Relaxed structures from a DFT study of interstitial Cu at the threading mixed (a+c) dislocation in GaN (P63mc)

They can include metastable forms and reference structures, such as a clean host or a free molecule. Learned potentials proposed many of the starting structures, and made any amorphous part.

The defect in the dipole's cell (CuGa336N336, charge -3), relaxed in r2SCAN:
673
Lattice="19.2073 -19.3712 2.4399 18.9034 19.3712 -3.2153 0 0 10.3674" pbc="T T T"
N 13.877 11.925 -1.988
N 21.736 9.214 -1.752
N 17.039 11.962 -1.756
N 23.372 11.994 -1.76
N 20.225 11.974 -1.695
N 15.731 14.805 -1.626
N 18.853 14.756 -1.562
N 21.988 14.76 -1.581
Ga 28.051 7.448 -1.523
Ga 13.745 10.089 -1.434
Ga 26.467 10.161 -1.365
N 20.669 17.542 -1.368
N 17.501 17.573 -1.351
Ga 15.325 7.263 -1.323
Ga 26.618 4.718 -1.175
Ga 24.922 7.425 -1.212
Ga 16.934 10.099 -1.192
Ga 23.32 10.157 -1.158
Ga 15.427 12.929 -1.156
Ga 24.964 12.916 -1.157
Ga 18.564 7.341 -1.109
Ga 21.766 7.389 -1.078
Ga 20.143 10.128 -1.101
Ga 23.496 4.659 -0.975
Ga 18.631 12.892 -1.038
Ga 21.812 12.907 -1.038
Ga 20.327 4.613 -0.925
Ga 17.287 15.686 -0.87
Ga 20.433 15.674 -0.864
Ga 25.402 1.944 -0.79
Ga 32.176 1.219 -0.657
Ga 19.111 1.827 -0.652
Ga 22.261 1.875 -0.693
Ga 35.331 0.956 -0.599
Ga 19.108 18.453 -0.647
N 32.575 4.781 -0.378
N 7.085 4.647 -0.257
Ga 12.839 0.542 -0.122
Ga 34.16 3.756 -0.119
N 10.361 4.577 -0.082
N 8.866 7.398 -0.038
Ga 9.881 0.847 0.051
Ga 3.578 0.925 0.089
Ga 6.739 0.92 0.069
N 29.56 4.803 0.235
N 10.537 10.193 0.151
Ga 16.768 -3.797 0.299
Ga 5.45 3.705 0.287
N 12.132 7.305 0.276
Ga 8.659 3.675 0.357
N 27.99 7.475 0.417
N 13.746 4.388 0.455
Ga 7.216 6.484 0.471
N 13.776 10.109 0.532
N 32.032 -4.661 0.646
Ga 11.93 3.582 0.588
N 15.352 7.247 0.646
N 26.421 10.187 0.579
N 12.204 -4.772 0.732
Ga 31.19 4.058 0.698
Ga 10.431 6.424 0.678
N 24.897 7.426 0.733
Ga 15.396 -6.59 0.827
N 26.586 4.705 0.767
N 16.951 10.102 0.772
N 23.298 10.17 0.792
N 15.434 12.948 0.813
N 24.92 12.95 0.791
N 10.654 -7.438 0.89
N 17.117 4.492 0.935
Ga 29.615 6.598 0.868
N 18.576 7.322 0.853
N 21.763 7.381 0.874
Ga 12.1 9.209 0.941
N 20.14 10.132 0.855
N 18.624 12.913 0.922
N 21.787 12.931 0.915
Ga 31.501 -6.437 1.016
N 20.343 4.585 1.033
N 23.496 4.644 0.974
N 33.528 -1.699 1.081
N 28.615 2.022 1.057
Ga 13.682 6.289 1.072
Ga 28.031 9.27 1.059
N 17.249 15.729 1.084
N 20.397 15.712 1.089
Ga 13.844 -4.054 1.188
N 25.415 1.925 1.164
N 7.571 -7.387 1.251
Ga 12.285 -6.585 1.339
N 9.24 -4.667 1.283
N 30.273 -0.532 1.274
N 32.219 1.319 1.285
N 15.978 1.648 1.342
N 19.128 1.785 1.305
N 22.276 1.851 1.262
Ga 28.195 3.843 1.348
Ga 26.509 6.536 1.289
Ga 15.311 9.144 1.274
Ga 24.895 9.25 1.347
Ga 13.75 12.011 1.264
N 19.083 18.499 1.307
N 27.205 -0.737 1.389
N 35.361 1.023 1.361
Ga 16.965 6.385 1.435
Ga 10.705 -9.244 1.499
N 6.194 -4.607 1.527
Ga 33.362 -3.622 1.526
N 28.875 -3.337 1.494
N 24.137 -0.895 1.504
Ga 23.372 6.489 1.506
Ga 18.535 9.191 1.458
Ga 21.735 9.225 1.481
Ga 16.979 11.97 1.462
Ga 20.194 11.973 1.533
Ga 23.368 11.991 1.475
Cu 30.609 -3.932 1.627
N 11.197 -1.985 1.572
N 21.01 -0.952 1.597
Ga 15.557 3.526 1.573
Ga 25.113 3.763 1.622
Ga 20.195 6.449 1.556
Ga 15.571 14.788 1.631
N 8.069 -1.847 1.708
N 14.736 -1.366 1.694
N 17.856 -1.049 1.694
Ga 18.789 3.654 1.73
Ga 21.977 3.707 1.731
Ga 18.784 14.744 1.668
Ga 21.954 14.748 1.652
Ga 9.18 -6.506 1.793
N 22.921 -3.7 1.847
N 26.029 -3.648 1.775
N 4.921 -1.827 1.8
Ga 35.154 -0.869 1.815
Ga 32.084 -0.661 1.848
N 12.815 0.572 1.808
N 34.142 3.851 1.817
Ga 10.84 -3.823 1.862
Ga 23.915 0.967 1.95
Ga 27.071 1.095 1.857
Ga 30.316 1.391 1.913
Ga 17.464 17.532 1.872
Ga 20.634 17.518 1.86
N 19.812 -3.744 1.972
N 3.607 0.949 2.044
N 6.764 0.945 2.023
N 9.893 0.886 2.002
Ga 20.764 0.918 2.026
N 23.074 -14.722 2.142
N 21.596 -6.492 2.141
N 24.785 -6.464 2.089
Ga 28.861 -1.563 2.053
Ga 17.635 0.839 2.081
Ga 33.825 1.988 2.123
N 19.902 -14.725 2.208
N 23.26 -9.232 2.236
N 28.05 -6.402 2.211
N 16.74 -3.88 2.234
Ga 7.789 -3.705 2.16
Ga 25.787 -1.772 2.189
Ga 14.637 0.584 2.244
N 5.475 3.725 2.245
N 21.629 -11.984 2.271
N 24.829 -11.966 2.257
N 20.085 -9.254 2.343
N 26.487 -9.198 2.302
N 18.458 -6.542 2.349
Ga 4.672 -3.687 2.298
Ga 22.648 -1.832 2.289
N 8.686 3.704 2.32
N 16.781 -14.669 2.392
N 18.473 -11.977 2.433
Ga 19.507 -1.879 2.394
Ga 12.865 -1.39 2.407
Ga 9.708 -0.997 2.403
N 7.236 6.495 2.432
Ga 24.557 -4.58 2.546
Ga 27.733 -4.476 2.496
Ga 16.363 -2.034 2.517
Ga 3.369 -0.917 2.536
Ga 6.534 -0.923 2.483
N 11.954 3.599 2.541
N 31.077 3.797 2.514
Ga 19.614 -18.453 2.568
N 16.936 -9.261 2.612
Ga 21.429 -4.624 2.629
N 10.464 6.433 2.644
Ga 21.48 -15.683 2.747
Ga 11.555 1.709 2.73
Ga 5.218 1.859 2.742
N 15.341 -11.94 2.753
Ga 23.228 -7.368 2.793
Ga 26.453 -7.299 2.831
N 15.336 -6.563 2.765
Ga 18.356 -4.687 2.829
Ga 2.049 1.849 2.768
Ga 8.385 1.828 2.75
N 29.552 6.55 2.805
Ga 18.336 -15.687 2.855
Ga 20.064 -12.924 2.947
Ga 23.228 -12.9 2.861
Ga 21.697 -10.153 2.925
Ga 24.881 -10.11 2.899
Ga 20.078 -7.415 2.922
N 31.441 -6.433 2.948
Ga 32.681 4.685 2.866
N 12.13 9.187 2.915
N 13.792 -9.242 3.01
N 13.72 -3.777 3.006
Ga 7.103 4.629 2.964
N 27.982 9.248 2.999
Ga 18.552 -10.172 3.111
Ga 28.094 -10.093 3.055
Ga 10.36 4.544 3.131
N 13.741 6.288 3.05
Ga 16.938 -12.902 3.181
N 12.213 -11.895 3.193
Ga 16.965 -7.447 3.224
Ga 29.741 -7.258 3.211
N 26.454 6.499 3.232
Ga 8.856 7.405 3.179
N 15.363 9.12 3.242
N 13.839 11.95 3.224
N 12.22 -6.526 3.278
Ga 15.307 -4.726 3.322
N 28.098 3.762 3.284
N 24.869 9.236 3.293
Ga 15.417 -10.152 3.446
N 10.648 -9.206 3.441
N 16.999 6.36 3.399
N 18.562 9.18 3.418
N 21.735 9.215 3.432
Ga 10.505 10.239 3.362
N 17.031 11.966 3.426
N 23.371 11.994 3.424
N 33.325 -3.506 3.454
N 15.532 3.517 3.525
Ga 29.704 4.743 3.483
N 20.191 6.425 3.512
N 23.342 6.461 3.455
Ga 12.083 7.308 3.484
N 20.221 11.976 3.489
Ga 13.836 -12.815 3.594
N 25.05 3.715 3.567
N 15.704 14.814 3.579
N 18.845 14.759 3.624
N 21.986 14.761 3.604
Ga 13.843 -7.451 3.671
N 9.12 -6.462 3.736
N 18.759 3.619 3.689
N 21.931 3.667 3.685
Ga 13.772 4.425 3.686
Ga 28.051 7.447 3.661
Ga 13.733 10.106 3.747
N 10.742 -3.738 3.796
N 35.15 -0.809 3.769
N 32.098 -0.614 3.787
N 27.015 1.044 3.811
Ga 26.466 10.161 3.819
N 20.668 17.542 3.816
N 17.499 17.574 3.831
Ga 12.274 -10.115 3.868
N 23.851 0.921 3.905
N 30.268 1.33 3.852
Ga 15.322 7.268 3.86
Ga 12.355 -4.729 3.979
Ga 31.512 -4.306 3.959
N 28.826 -1.62 3.99
N 17.587 0.794 4.031
N 20.708 0.869 3.979
Ga 26.619 4.717 4.009
Ga 24.922 7.425 3.972
Ga 16.93 10.103 3.991
Ga 23.32 10.158 4.026
Ga 15.412 12.935 4.022
Ga 24.963 12.916 4.027
Ga 10.72 -7.421 4.135
N 7.723 -3.655 4.104
N 25.724 -1.822 4.144
N 33.835 2.071 4.075
Ga 17.084 4.547 4.149
Ga 18.562 7.342 4.075
Ga 21.765 7.389 4.105
Ga 20.141 10.129 4.083
Ga 18.624 12.894 4.146
Ga 21.81 12.907 4.146
N 4.622 -3.645 4.248
N 22.584 -1.884 4.242
N 14.599 0.552 4.177
Ga 23.496 4.659 4.209
N 19.448 -1.937 4.348
Ga 33.504 -1.754 4.319
N 12.812 -1.322 4.342
Ga 28.574 2.072 4.289
Ga 20.327 4.613 4.258
Ga 17.269 15.688 4.312
Ga 20.428 15.674 4.32
N 27.69 -4.571 4.44
N 6.481 -0.876 4.438
N 9.651 -0.946 4.362
Ga 25.405 1.941 4.397
N 19.644 -18.417 4.525
Ga 7.595 -7.389 4.492
Ga 9.27 -4.693 4.528
N 24.514 -4.628 4.497
N 16.357 -2.116 4.465
N 3.328 -0.874 4.49
Ga 30.276 -0.567 4.527
Ga 32.177 1.22 4.527
Ga 19.111 1.828 4.532
Ga 22.262 1.875 4.491
Ga 19.105 18.452 4.536
N 21.366 -4.672 4.577
Ga 27.243 -0.755 4.642
Ga 35.337 0.963 4.587
Ga 15.963 1.726 4.564
N 21.5 -15.659 4.701
N 23.19 -7.394 4.748
Ga 24.147 -0.876 4.738
N 11.494 1.788 4.687
N 2.01 1.892 4.722
N 5.179 1.898 4.697
N 8.349 1.873 4.706
N 18.348 -15.648 4.804
N 23.235 -12.889 4.815
N 26.429 -7.344 4.797
N 18.269 -4.749 4.772
Ga 6.183 -4.622 4.764
Ga 11.146 -2.072 4.807
Ga 21.006 -0.919 4.827
N 32.571 4.778 4.805
N 20.057 -12.907 4.896
N 21.675 -10.156 4.876
N 24.877 -10.12 4.857
N 20.022 -7.439 4.869
Ga 29.266 -3.453 4.857
Ga 8.037 -1.879 4.935
Ga 14.715 -1.281 4.933
Ga 17.846 -0.988 4.918
N 7.086 4.649 4.927
N 28.117 -10.103 5.023
Ga 26.102 -3.62 5.013
Ga 4.89 -1.848 5.029
N 16.912 -12.873 5.122
N 18.513 -10.172 5.056
Ga 22.936 -3.672 5.081
Ga 12.839 0.543 5.061
Ga 34.16 3.757 5.064
N 10.361 4.579 5.102
N 8.869 7.403 5.147
N 16.889 -7.478 5.166
N 29.751 -7.268 5.183
Ga 19.815 -3.707 5.208
Ga 9.882 0.848 5.235
Ga 18.089 -17.515 5.274
Ga 24.787 -6.419 5.313
N 15.181 -4.819 5.258
Ga 3.579 0.925 5.273
Ga 6.739 0.92 5.253
N 10.547 10.206 5.336
Ga 19.952 -14.761 5.442
Ga 23.108 -14.745 5.371
N 15.361 -10.164 5.386
Ga 21.606 -6.461 5.373
Ga 28.035 -6.346 5.431
N 29.562 4.799 5.42
N 13.776 -12.837 5.533
Ga 21.661 -11.991 5.503
Ga 24.842 -11.964 5.483
Ga 23.274 -9.21 5.465
Ga 26.48 -9.168 5.525
Ga 16.768 -3.797 5.483
Ga 5.451 3.706 5.471
Ga 8.659 3.675 5.541
N 12.133 7.308 5.46
Ga 16.853 -14.725 5.632
Ga 20.116 -9.243 5.58
N 13.765 -7.485 5.61
Ga 18.485 -6.512 5.589
N 13.746 4.39 5.639
N 27.991 7.474 5.601
Ga 18.526 -11.997 5.672
Ga 7.217 6.486 5.654
N 13.77 10.118 5.715
N 12.211 -10.138 5.807
N 31.963 -4.609 5.756
Ga 11.931 3.583 5.772
N 15.35 7.252 5.83
N 26.421 10.186 5.762
Ga 16.987 -9.272 5.854
N 12.204 -4.773 5.916
Ga 31.19 4.049 5.887
Ga 10.432 6.426 5.861
N 24.897 7.426 5.917
Ga 15.409 -11.978 5.994
Ga 15.396 -6.59 6.011
N 26.587 4.703 5.95
N 18.576 7.323 6.036
N 16.95 10.104 5.956
N 20.139 10.133 6.039
N 23.297 10.17 5.976
N 15.437 12.95 5.992
N 24.92 12.95 5.975
N 10.654 -7.438 6.074
N 17.116 4.494 6.118
Ga 29.616 6.595 6.051
N 21.763 7.381 6.058
Ga 12.1 9.209 6.127
N 18.622 12.914 6.106
N 21.787 12.931 6.099
Ga 31.464 -6.316 6.205
N 28.615 2.019 6.241
N 20.343 4.585 6.217
N 23.498 4.643 6.158
Ga 28.032 9.269 6.242
Ga 13.851 -9.276 6.254
N 33.521 -1.704 6.276
N 25.42 1.92 6.349
Ga 13.682 6.29 6.256
N 17.236 15.732 6.265
N 20.392 15.712 6.273
Ga 12.282 -11.94 6.436
N 7.571 -7.387 6.434
Ga 13.843 -4.054 6.371
N 22.278 1.851 6.446
Ga 13.755 12.015 6.42
Ga 12.285 -6.585 6.522
N 9.24 -4.667 6.467
N 30.279 -0.536 6.456
N 35.358 1.02 6.547
N 32.215 1.328 6.468
N 15.978 1.648 6.525
N 19.128 1.785 6.489
Ga 28.195 3.84 6.532
Ga 26.509 6.535 6.473
Ga 15.309 9.148 6.455
Ga 24.895 9.249 6.531
N 19.078 18.498 6.491
N 27.227 -0.755 6.575
Ga 16.964 6.387 6.618
Ga 18.534 9.191 6.641
Ga 16.979 11.971 6.646
Ga 10.704 -9.244 6.683
N 6.193 -4.607 6.711
Ga 33.258 -3.639 6.684
N 29.063 -3.415 6.737
N 24.144 -0.897 6.689
Ga 20.195 6.449 6.74
Ga 23.373 6.488 6.689
Ga 21.735 9.226 6.664
Ga 20.193 11.974 6.716
Ga 23.367 11.991 6.658
N 11.197 -1.985 6.756
N 21.013 -0.953 6.781
Ga 15.558 3.526 6.757
Ga 25.115 3.759 6.805
Ga 18.776 14.745 6.849
Ga 21.951 14.748 6.835
Ga 15.555 14.791 6.785
N 8.069 -1.847 6.891
N 14.737 -1.366 6.878
N 17.857 -1.049 6.878
Ga 18.789 3.654 6.914
Ga 21.978 3.706 6.915
Ga 9.18 -6.506 6.977
Ga 10.84 -3.823 7.045
N 22.929 -3.701 7.032
N 26.05 -3.65 6.958
N 4.921 -1.827 6.984
Ga 35.148 -0.875 6.999
Ga 32.085 -0.656 7.029
N 12.815 0.572 6.992
Ga 27.08 1.078 7.039
N 34.142 3.853 7.001
Ga 20.631 17.518 7.043
Ga 23.918 0.965 7.133
Ga 30.308 1.376 7.094
Ga 17.457 17.532 7.056
N 18.056 -17.458 7.229
N 19.815 -3.745 7.156
Ga 28.902 -1.639 7.208
N 3.607 0.948 7.228
N 6.764 0.945 7.207
N 9.893 0.886 7.186
Ga 20.766 0.917 7.21
N 23.075 -14.721 7.326
N 21.598 -6.492 7.325
N 24.789 -6.465 7.273
Ga 7.788 -3.705 7.343
Ga 17.635 0.839 7.265
Ga 33.823 1.991 7.307
N 19.904 -14.723 7.391
N 24.83 -11.965 7.441
N 23.262 -9.231 7.419
N 28.058 -6.42 7.398
N 16.741 -3.88 7.418
Ga 25.801 -1.777 7.372
Ga 14.638 0.584 7.428
N 5.475 3.725 7.429
N 21.629 -11.983 7.454
N 20.086 -9.254 7.527
N 26.488 -9.196 7.487
N 18.458 -6.542 7.533
Ga 4.67 -3.687 7.482
Ga 22.653 -1.833 7.472
N 8.686 3.704 7.503
N 16.781 -14.668 7.576
N 18.473 -11.977 7.617
Ga 27.803 -4.474 7.635
Ga 19.509 -1.879 7.578
Ga 12.865 -1.39 7.591
Ga 9.708 -0.997 7.587
N 7.236 6.494 7.615
Ga 24.574 -4.578 7.728
Ga 16.364 -2.034 7.7
Ga 3.368 -0.917 7.72
Ga 6.534 -0.923 7.667
N 11.954 3.599 7.725
N 31.078 3.803 7.703
Ga 19.616 -18.452 7.752
N 16.936 -9.261 7.796
Ga 21.434 -4.623 7.812
N 10.464 6.432 7.828
Ga 21.481 -15.682 7.931
N 15.34 -11.941 7.936
N 15.336 -6.563 7.949
Ga 11.555 1.708 7.914
Ga 8.385 1.828 7.934
Ga 5.217 1.859 7.925
Ga 18.337 -15.685 8.039
Ga 23.229 -12.9 8.044
Ga 23.23 -7.367 7.976
Ga 26.457 -7.295 8.018
Ga 18.358 -4.687 8.013
Ga 2.049 1.849 7.952
Ga 32.683 4.689 8.05
N 29.551 6.552 7.988
Ga 20.065 -12.923 8.131
Ga 21.698 -10.152 8.108
Ga 24.883 -10.109 8.082
Ga 20.079 -7.414 8.106
Ga 7.102 4.628 8.148
N 12.134 9.184 8.101
Ga 28.098 -10.086 8.236
N 13.792 -9.242 8.194
N 31.438 -6.348 8.162
N 13.72 -3.777 8.189
N 13.743 6.286 8.234
N 27.982 9.248 8.182
Ga 18.552 -10.171 8.295
Ga 10.36 4.543 8.314
Ga 16.938 -12.901 8.364
N 12.212 -11.896 8.377
Ga 16.965 -7.447 8.407
Ga 29.742 -7.242 8.387
N 26.454 6.5 8.416
Ga 8.855 7.402 8.362
N 15.371 9.113 8.423
N 12.22 -6.527 8.462
Ga 15.307 -4.726 8.506
N 28.098 3.763 8.468
N 24.869 9.236 8.476
Ga 10.502 10.227 8.546
Ga 15.417 -10.153 8.63
N 10.648 -9.206 8.624
N 33.247 -3.54 8.633
N 17.002 6.358 8.582
N 23.342 6.461 8.638
N 18.564 9.178 8.601
N 15.533 3.517 8.709
N 25.049 3.716 8.75
Ga 29.703 4.746 8.666
N 20.192 6.424 8.696
Ga 12.084 7.304 8.669
Ga 13.835 -12.817 8.777
Ga 13.843 -7.451 8.854
N 9.12 -6.462 8.919
N 18.759 3.618 8.873
N 21.931 3.667 8.868
Ga 13.773 4.423 8.87
N 10.742 -3.738 8.979
N 35.136 -0.821 8.953
N 32.088 -0.613 8.971
N 27.013 1.047 8.994
N 30.265 1.332 9.035
Ga 12.274 -10.116 9.052
Ga 31.465 -4.38 9.147
N 23.849 0.921 9.088
Ga 12.355 -4.729 9.162
N 28.813 -1.603 9.156
N 17.586 0.793 9.214
N 20.707 0.869 9.162
Ga 10.72 -7.421 9.319
N 7.723 -3.655 9.288
N 25.72 -1.823 9.329
N 33.832 2.07 9.258
Ga 17.085 4.546 9.333
N 4.62 -3.645 9.431
N 22.581 -1.885 9.425
N 14.599 0.551 9.361
N 19.447 -1.937 9.531
Ga 33.48 -1.771 9.49
N 12.811 -1.323 9.525
N 9.65 -0.946 9.546
Ga 28.571 2.075 9.472
N 27.668 -4.58 9.596
N 16.356 -2.117 9.649
N 6.481 -0.876 9.622
N 19.643 -18.418 9.709
Ga 7.595 -7.389 9.676
Ga 9.269 -4.693 9.712
N 24.509 -4.63 9.68
N 3.326 -0.874 9.673
Ga 30.267 -0.56 9.707
Ga 15.963 1.726 9.748
N 21.364 -4.673 9.76
Ga 27.233 -0.747 9.817
N 21.5 -15.66 9.884
N 23.19 -7.395 9.931
Ga 6.181 -4.622 9.948
Ga 29.22 -3.424 9.896
Ga 24.143 -0.876 9.92
N 11.493 1.788 9.87
N 2.009 1.891 9.906
N 5.178 1.898 9.88
N 8.348 1.873 9.89
N 18.347 -15.649 9.988
N 23.235 -12.89 9.999
N 24.878 -10.12 10.041
N 26.432 -7.344 9.984
N 18.268 -4.749 9.955
Ga 11.146 -2.072 9.99
Ga 21.004 -0.919 10.01
N 20.057 -12.907 10.08
N 21.676 -10.156 10.059
N 20.022 -7.44 10.053
Ga 8.037 -1.879 10.119
Ga 14.714 -1.281 10.117
Ga 17.846 -0.988 10.101
N 18.513 -10.172 10.24
N 28.117 -10.106 10.204
Ga 26.097 -3.625 10.189
Ga 4.888 -1.848 10.213
N 16.913 -12.873 10.306
N 16.889 -7.478 10.35
Ga 22.933 -3.673 10.263
N 29.76 -7.279 10.364
N 15.181 -4.819 10.442
Ga 19.814 -3.707 10.391
Ga 18.087 -17.516 10.458
Ga 24.787 -6.42 10.496
Ga 19.952 -14.761 10.625
Ga 23.108 -14.746 10.555
N 15.362 -10.162 10.57
Ga 23.274 -9.21 10.648
Ga 21.606 -6.462 10.556
Ga 28.038 -6.337 10.611
N 13.776 -12.834 10.716
Ga 21.661 -11.991 10.687
Ga 24.842 -11.964 10.666
Ga 26.48 -9.168 10.707
Ga 16.853 -14.725 10.815
Ga 20.117 -9.243 10.763
N 13.765 -7.484 10.794
Ga 18.485 -6.512 10.773
Ga 18.526 -11.997 10.855
N 12.211 -10.137 10.991
Ga 16.987 -9.272 11.038
Ga 15.41 -11.976 11.178
Ga 13.851 -9.275 11.437
Ga 12.281 -11.939 11.62
N 18.052 -17.461 12.413
